Relaxed structures from a DFT study of Al(C2H5)2(acac) adsorbed on Al/Rh-terminated RhAl(110)

They can include metastable forms and reference structures, such as a clean host or a free molecule. Learned potentials proposed many of the starting structures, and made any amorphous part.

A slab (Al57C9H17O2Rh56), relaxed in rev-vdW-DF2 with the first 56 atoms held:
141
Lattice="14.6469 0 0 -4.8823 12.0831 0 0 0 27.5" pbc="T T F"
Al 3.662 0 6
Al 10.985 0 6
Rh 1.221 0.863 6
Rh 8.544 0.863 6
Al 6.103 1.726 6
Al 13.426 1.726 6
Rh 3.662 2.589 6
Rh 10.985 2.589 6
Al 1.221 3.452 6
Al 8.544 3.452 6
Rh -1.221 4.315 6
Rh 6.103 4.315 6
Al 3.662 5.178 6
Al 10.985 5.178 6
Rh 1.221 6.042 6
Rh 8.544 6.042 6
Al -1.221 6.905 6
Al 6.103 6.905 6
Rh 3.662 7.768 6
Rh 10.985 7.768 6
Al 1.221 8.631 6
Al 8.544 8.631 6
Rh -1.221 9.494 6
Rh 6.103 9.494 6
Al -3.662 10.357 6
Al 3.662 10.357 6
Rh 1.221 11.22 6
Rh 8.544 11.22 6
Al 0 0 8.114
Al 7.323 0 8.114
Rh 4.882 0.863 8.114
Rh 12.206 0.863 8.114
Al 2.441 1.726 8.114
Al 9.765 1.726 8.114
Rh 0 2.589 8.114
Rh 7.323 2.589 8.114
Al 4.882 3.452 8.114
Al 12.206 3.452 8.114
Rh 2.441 4.315 8.114
Rh 9.765 4.315 8.114
Al 0 5.178 8.114
Al 7.323 5.178 8.114
Rh -2.441 6.042 8.114
Rh 4.882 6.042 8.114
Al 2.441 6.905 8.114
Al 9.765 6.905 8.114
Rh 0 7.768 8.114
Rh 7.323 7.768 8.114
Al -2.441 8.631 8.114
Al 4.882 8.631 8.114
Rh 2.441 9.494 8.114
Rh 9.765 9.494 8.114
Al 0 10.357 8.114
Al 7.323 10.357 8.114
Rh -2.441 11.22 8.114
Rh 4.882 11.22 8.114
Al 10.988 0.005 10.232
Rh 1.234 0.867 10.204
Rh 8.536 0.891 10.184
Al 13.426 1.72 10.239
Rh 10.98 2.589 10.184
Al 1.226 3.444 10.244
Rh -1.228 4.307 10.177
Rh 6.105 4.302 10.208
Al 3.661 5.184 10.231
Al 10.976 5.167 10.237
Rh 1.213 6.037 10.17
Rh 8.549 6.033 10.179
Al -1.232 6.897 10.229
Al 6.118 6.918 10.214
Rh 3.662 7.779 10.153
Rh 10.982 7.759 10.179
Al 1.222 8.628 10.223
Al 8.548 8.632 10.236
Rh -1.224 9.486 10.175
Rh 6.112 9.498 10.175
Al -3.668 10.355 10.234
Al 3.674 10.358 10.227
Rh 1.217 11.233 10.164
Rh 8.548 11.222 10.184
Al -1.229 12.079 10.242
Al 6.093 1.724 10.273
Rh 3.676 2.576 10.288
Al 8.533 3.446 10.268
Rh 12.2 0.857 12.246
Rh 0.002 2.571 12.242
Rh 12.187 6.025 12.24
Rh 4.897 6.137 12.195
Rh -0.008 7.742 12.232
Rh 7.335 7.776 12.24
Rh 2.463 9.476 12.228
Rh 9.767 9.488 12.243
Rh -2.446 11.195 12.229
Rh 4.909 11.223 12.235
Rh 9.751 4.301 12.259
Rh 2.405 4.367 12.258
Al 2.441 6.945 12.34
Rh 4.944 0.666 12.377
Al 9.75 1.722 12.43
Rh 7.224 2.494 12.382
Al 12.203 3.43 12.416
Al 4.877 3.614 12.45
Al -0.051 5.174 12.369
Al 7.341 5.19 12.381
Al 9.752 6.905 12.426
Al -2.45 8.603 12.402
Al 4.908 8.674 12.431
Al 0.036 10.264 12.351
Al 7.341 10.354 12.439
Al 2.513 12.003 12.351
Al 9.76 12.075 12.417
Al 2.464 1.746 12.619
H 2.054 4.854 14.119
C 6.194 2.557 14.342
O 5.131 3.559 14.317
C 4.208 0.811 14.421
C 5.589 1.206 14.443
O 3.141 1.78 14.436
H -2.014 11.221 14.766
H 6.261 0.455 14.875
H 7.661 3.874 15.241
C 2.344 4.708 15.218
H -0.307 10.897 15.198
C -1.095 11.665 15.191
H 3.736 6.403 15.339
H 8.015 2.144 15.442
C 7.209 2.891 15.423
Al 3.661 3.267 15.431
H 2.034 6.874 15.538
H 1.373 4.401 15.649
C 2.769 6.079 15.758
H -1.318 11.955 16.234
H 6.717 2.904 16.412
H 2.885 6.041 16.853
H 4.799 1.829 17.275
C 4.127 2.706 17.265
H 2.268 1.586 17.647
H 4.7 3.512 17.759
C 2.864 2.399 18.094
H 2.2 3.275 18.162
H 3.101 2.094 19.126

A slab (Al57C9H17O2Rh56), relaxed in rev-vdW-DF2 with the first 56 atoms held:
141
Lattice="14.6469 0 0 -4.8823 12.0831 0 0 0 27.5" pbc="T T F"
Al 3.662 0 6
Al 10.985 0 6
Rh 1.221 0.863 6
Rh 8.544 0.863 6
Al 6.103 1.726 6
Al 13.426 1.726 6
Rh 3.662 2.589 6
Rh 10.985 2.589 6
Al 1.221 3.452 6
Al 8.544 3.452 6
Rh -1.221 4.315 6
Rh 6.103 4.315 6
Al 3.662 5.178 6
Al 10.985 5.178 6
Rh 1.221 6.042 6
Rh 8.544 6.042 6
Al -1.221 6.905 6
Al 6.103 6.905 6
Rh 3.662 7.768 6
Rh 10.985 7.768 6
Al 1.221 8.631 6
Al 8.544 8.631 6
Rh -1.221 9.494 6
Rh 6.103 9.494 6
Al -3.662 10.357 6
Al 3.662 10.357 6
Rh 1.221 11.22 6
Rh 8.544 11.22 6
Al 0 0 8.114
Al 7.323 0 8.114
Rh 4.882 0.863 8.114
Rh 12.206 0.863 8.114
Al 2.441 1.726 8.114
Al 9.765 1.726 8.114
Rh 0 2.589 8.114
Rh 7.323 2.589 8.114
Al 4.882 3.452 8.114
Al 12.206 3.452 8.114
Rh 2.441 4.315 8.114
Rh 9.765 4.315 8.114
Al 0 5.178 8.114
Al 7.323 5.178 8.114
Rh -2.441 6.042 8.114
Rh 4.882 6.042 8.114
Al 2.441 6.905 8.114
Al 9.765 6.905 8.114
Rh 0 7.768 8.114
Rh 7.323 7.768 8.114
Al -2.441 8.631 8.114
Al 4.882 8.631 8.114
Rh 2.441 9.494 8.114
Rh 9.765 9.494 8.114
Al 0 10.357 8.114
Al 7.323 10.357 8.114
Rh -2.441 11.22 8.114
Rh 4.882 11.22 8.114
Al 3.664 0.004 10.232
Rh 1.213 0.89 10.184
Rh 8.558 0.867 10.204
Al 6.103 1.72 10.239
Rh 3.657 2.589 10.184
Al 8.55 3.443 10.245
Rh -1.218 4.302 10.207
Rh 6.096 4.306 10.177
Al 3.652 5.167 10.237
Al 10.985 5.185 10.229
Rh 1.225 6.033 10.179
Rh 8.537 6.038 10.17
Al -1.206 6.918 10.214
Al 6.092 6.898 10.229
Rh 3.658 7.76 10.179
Rh 10.984 7.779 10.154
Al 1.224 8.632 10.236
Al 8.546 8.628 10.224
Rh -1.211 9.498 10.175
Rh 6.099 9.487 10.175
Al -3.65 10.357 10.227
Al 3.656 10.356 10.235
Rh 1.224 11.222 10.184
Rh 8.54 11.232 10.165
Al 6.095 12.079 10.242
Al 13.416 1.723 10.272
Rh 11 2.575 10.286
Al 1.209 3.446 10.268
Rh 4.877 0.857 12.246
Rh 7.324 2.572 12.244
Rh 4.863 6.025 12.24
Rh -2.426 6.136 12.193
Rh 7.315 7.742 12.232
Rh 0.012 7.777 12.24
Rh 2.443 9.488 12.243
Rh 9.785 9.476 12.23
Rh -2.414 11.222 12.236
Rh 4.877 11.197 12.23
Rh 2.427 4.301 12.259
Rh 9.732 4.366 12.255
Al 9.763 6.946 12.348
Rh 12.267 0.668 12.378
Al 2.428 1.721 12.429
Rh -0.098 2.492 12.38
Al 4.879 3.431 12.416
Al 12.203 3.612 12.449
Al 0.017 5.19 12.38
Al 7.273 5.174 12.364
Al 2.429 6.905 12.426
Al 4.874 8.603 12.402
Al -2.417 8.672 12.432
Al 7.358 10.265 12.353
Al 0.018 10.355 12.439
Al -4.811 12.002 12.351
Al 2.436 12.076 12.417
Al 9.787 1.75 12.62
H 9.46 4.931 14.099
C 13.521 2.557 14.341
O 12.462 3.563 14.317
C 11.529 0.819 14.424
C 12.912 1.209 14.444
O 10.466 1.792 14.435
H 5.302 11.234 14.772
H 13.58 0.455 14.877
H 0.347 3.87 15.236
C 9.676 4.726 15.205
H 7.007 10.907 15.21
C 6.221 11.677 15.197
H 0.701 2.139 15.427
C -0.104 2.886 15.416
Al 10.987 3.28 15.428
H 7.855 3.547 15.54
H 10.107 5.696 15.518
H 7.594 5.299 15.671
C 8.317 4.49 15.876
H 5.996 11.972 16.238
H -0.589 2.894 16.409
H 8.432 4.428 16.971
H 12.194 1.931 17.307
C 11.439 2.737 17.27
H 10.523 2.285 17.697
H 12.806 4.384 17.793
C 11.881 3.912 18.162
H 11.116 4.704 18.194
H 12.07 3.605 19.203

A slab (Al57C9H17O2Rh56), relaxed in rev-vdW-DF2 with the first 56 atoms held:
141
Lattice="14.6469 0 0 -4.8823 12.0831 0 0 0 27.5" pbc="T T F"
Al 3.662 0 6
Al 10.985 0 6
Rh 1.221 0.863 6
Rh 8.544 0.863 6
Al 6.103 1.726 6
Al 13.426 1.726 6
Rh 3.662 2.589 6
Rh 10.985 2.589 6
Al 1.221 3.452 6
Al 8.544 3.452 6
Rh -1.221 4.315 6
Rh 6.103 4.315 6
Al 3.662 5.178 6
Al 10.985 5.178 6
Rh 1.221 6.042 6
Rh 8.544 6.042 6
Al -1.221 6.905 6
Al 6.103 6.905 6
Rh 3.662 7.768 6
Rh 10.985 7.768 6
Al 1.221 8.631 6
Al 8.544 8.631 6
Rh -1.221 9.494 6
Rh 6.103 9.494 6
Al -3.662 10.357 6
Al 3.662 10.357 6
Rh 1.221 11.22 6
Rh 8.544 11.22 6
Al 0 0 8.114
Al 7.323 0 8.114
Rh 4.882 0.863 8.114
Rh 12.206 0.863 8.114
Al 2.441 1.726 8.114
Al 9.765 1.726 8.114
Rh 0 2.589 8.114
Rh 7.323 2.589 8.114
Al 4.882 3.452 8.114
Al 12.206 3.452 8.114
Rh 2.441 4.315 8.114
Rh 9.765 4.315 8.114
Al 0 5.178 8.114
Al 7.323 5.178 8.114
Rh -2.441 6.042 8.114
Rh 4.882 6.042 8.114
Al 2.441 6.905 8.114
Al 9.765 6.905 8.114
Rh 0 7.768 8.114
Rh 7.323 7.768 8.114
Al -2.441 8.631 8.114
Al 4.882 8.631 8.114
Rh 2.441 9.494 8.114
Rh 9.765 9.494 8.114
Al 0 10.357 8.114
Al 7.323 10.357 8.114
Rh -2.441 11.22 8.114
Rh 4.882 11.22 8.114
Al 10.972 0.011 10.228
Rh 1.241 0.843 10.186
Rh 8.534 0.866 10.178
Al 6.094 1.723 10.24
Al 13.422 1.731 10.225
Rh 3.663 2.582 10.183
Rh 10.973 2.599 10.169
Al 1.231 3.443 10.228
Al 8.537 3.456 10.237
Rh -1.219 4.315 10.168
Rh 6.105 4.313 10.183
Al 3.67 5.174 10.237
Al 10.979 5.188 10.243
Rh 1.241 6.028 10.16
Rh 8.552 6.053 10.201
Al -1.213 6.903 10.23
Al 6.103 6.899 10.233
Rh 3.667 7.767 10.176
Al 1.236 8.637 10.213
Al 8.537 8.625 10.241
Rh -1.234 9.5 10.209
Rh 6.095 9.498 10.176
Al 3.655 10.36 10.234
Rh 1.212 11.225 10.181
Rh 8.55 11.213 10.166
Rh 10.977 7.787 10.289
Al -3.67 10.348 10.272
Al -1.232 12.074 10.268
Rh 12.174 0.888 12.23
Rh 0.001 2.607 12.231
Rh 7.31 2.584 12.245
Rh 2.457 4.304 12.242
Rh 9.747 4.323 12.243
Rh 4.89 6.039 12.242
Rh 0.096 7.748 12.193
Rh 7.301 7.769 12.227
Rh 2.443 9.498 12.239
Rh 4.857 11.233 12.238
Rh 4.864 0.857 12.258
Al 0.055 5.169 12.342
Rh -2.403 5.993 12.254
Al 14.579 0.09 12.35
Al 2.429 1.712 12.426
Al 9.74 1.734 12.421
Al 12.2 3.421 12.367
Al 4.885 3.456 12.425
Al 7.325 5.175 12.418
Al 2.487 6.894 12.425
Al 4.861 8.637 12.407
Rh 9.598 9.614 12.378
Al 0.011 10.371 12.382
Al 7.244 10.418 12.355
Rh -2.57 11.157 12.381
Al 2.426 12.08 12.427
Al -2.287 8.572 12.463
Al 9.794 6.92 12.622
H -2.109 5.538 14.128
O -2.259 8.835 14.333
C -2.854 10.169 14.345
O 10.055 7.546 14.439
C 9.49 8.872 14.422
C 10.319 10.046 14.443
H 7.47 8.159 14.772
H 9.831 10.929 14.875
C -2.078 5.846 15.233
C 8.192 8.881 15.195
H 7.727 9.878 15.202
H -1.126 11.13 15.232
H -0.026 6.629 15.256
H -0.107 4.858 15.395
C -2.204 11.032 15.414
H -2.642 12.04 15.418
Al -3.031 7.551 15.456
H 11.993 5.021 15.692
C -0.614 5.798 15.682
H 8.395 8.576 16.238
H -2.356 10.579 16.41
H -0.543 5.877 16.778
C 11.213 8.208 17.275
H 10.701 9.187 17.254
H 10.464 7.509 17.696
H -1.437 8.947 17.849
C -2.225 8.274 18.226
H -1.759 7.285 18.354
H -2.5 8.631 19.231

A slab (Al57C9H17O2Rh56), relaxed in rev-vdW-DF2 with the first 56 atoms held:
141
Lattice="14.6469 0 0 -4.8823 12.0831 0 0 0 27.5" pbc="T T F"
Al 3.662 0 6
Al 10.985 0 6
Rh 1.221 0.863 6
Rh 8.544 0.863 6
Al 6.103 1.726 6
Al 13.426 1.726 6
Rh 3.662 2.589 6
Rh 10.985 2.589 6
Al 1.221 3.452 6
Al 8.544 3.452 6
Rh -1.221 4.315 6
Rh 6.103 4.315 6
Al 3.662 5.178 6
Al 10.985 5.178 6
Rh 1.221 6.042 6
Rh 8.544 6.042 6
Al -1.221 6.905 6
Al 6.103 6.905 6
Rh 3.662 7.768 6
Rh 10.985 7.768 6
Al 1.221 8.631 6
Al 8.544 8.631 6
Rh -1.221 9.494 6
Rh 6.103 9.494 6
Al -3.662 10.357 6
Al 3.662 10.357 6
Rh 1.221 11.22 6
Rh 8.544 11.22 6
Al 0 0 8.114
Al 7.323 0 8.114
Rh 4.882 0.863 8.114
Rh 12.206 0.863 8.114
Al 2.441 1.726 8.114
Al 9.765 1.726 8.114
Rh 0 2.589 8.114
Rh 7.323 2.589 8.114
Al 4.882 3.452 8.114
Al 12.206 3.452 8.114
Rh 2.441 4.315 8.114
Rh 9.765 4.315 8.114
Al 0 5.178 8.114
Al 7.323 5.178 8.114
Rh -2.441 6.042 8.114
Rh 4.882 6.042 8.114
Al 2.441 6.905 8.114
Al 9.765 6.905 8.114
Rh 0 7.768 8.114
Rh 7.323 7.768 8.114
Al -2.441 8.631 8.114
Al 4.882 8.631 8.114
Rh 2.441 9.494 8.114
Rh 9.765 9.494 8.114
Al 0 10.357 8.114
Al 7.323 10.357 8.114
Rh -2.441 11.22 8.114
Rh 4.882 11.22 8.114
Al 10.994 0.004 10.223
Rh 1.222 0.861 10.181
Rh 8.529 0.871 10.211
Al 13.426 1.726 10.239
Rh 3.667 2.577 10.178
Rh 10.983 2.592 10.181
Al 1.215 3.455 10.233
Rh -1.224 4.312 10.181
Rh 6.123 4.299 10.174
Al 3.658 5.185 10.228
Al 10.981 5.177 10.24
Rh 1.212 6.048 10.175
Rh 8.545 6.04 10.183
Al -1.226 6.901 10.238
Al 6.108 6.897 10.233
Rh 3.653 7.78 10.18
Rh 10.986 7.766 10.182
Al 1.214 8.634 10.244
Al 8.548 8.629 10.239
Rh -1.224 9.495 10.18
Rh 6.115 9.482 10.166
Al -3.665 10.355 10.236
Al 3.666 10.362 10.24
Rh 1.221 11.236 10.226
Rh 8.546 11.221 10.178
Al 3.659 0.001 10.26
Al 6.099 1.72 10.276
Al 8.547 3.453 10.255
Rh 12.208 0.866 12.244
Rh -0.001 2.587 12.244
Rh 2.424 4.317 12.232
Rh 12.199 6.034 12.244
Rh 4.879 6.051 12.233
Rh -0.017 7.76 12.244
Rh 7.331 7.76 12.247
Rh 9.767 9.494 12.243
Rh -2.461 11.211 12.248
Rh 4.944 11.207 12.204
Al 4.832 3.511 12.327
Rh 9.76 4.316 12.254
Rh 2.446 9.478 12.283
Al 14.633 0.002 12.421
Rh 4.885 0.897 12.369
Al 2.434 1.735 12.38
Al 9.772 1.742 12.382
Rh 7.237 2.578 12.358
Al 12.206 3.446 12.425
Al -0.013 5.172 12.422
Al 7.315 5.173 12.423
Al 2.439 6.877 12.379
Al 9.766 6.91 12.422
Al -2.451 8.618 12.427
Al 4.914 8.616 12.359
Al -0.024 10.37 12.361
Al 7.35 10.35 12.422
Al 2.527 12.063 12.527
H 2.053 9.53 14.156
O 7.545 0.381 14.373
C 6.96 1.729 14.35
C 5.471 1.613 14.486
H 4.979 2.582 14.656
H 3.835 9.714 14.684
C 2.798 9.551 15.037
C 4.794 0.564 15.185
H 2.903 1.643 15.199
H 8.701 2.684 15.24
H 3.092 7.378 15.3
H -2.117 11.941 15.315
C 7.618 2.608 15.404
H 7.196 3.622 15.371
C 3.363 0.734 15.61
O 0.484 11.578 15.659
C 2.673 8.254 15.828
Al 2.286 11.317 15.783
H 1.621 8.026 16.061
H 7.437 2.194 16.414
H 3.346 0.786 16.711
H 9.767 0.695 16.785
H 3.216 8.338 16.783
H 5.081 11.042 17.054
C 3.065 11.786 17.529
C 4.596 11.949 17.451
H 7.489 0.607 17.965
H 2.819 10.971 18.236
H 9.932 0.067 18.434
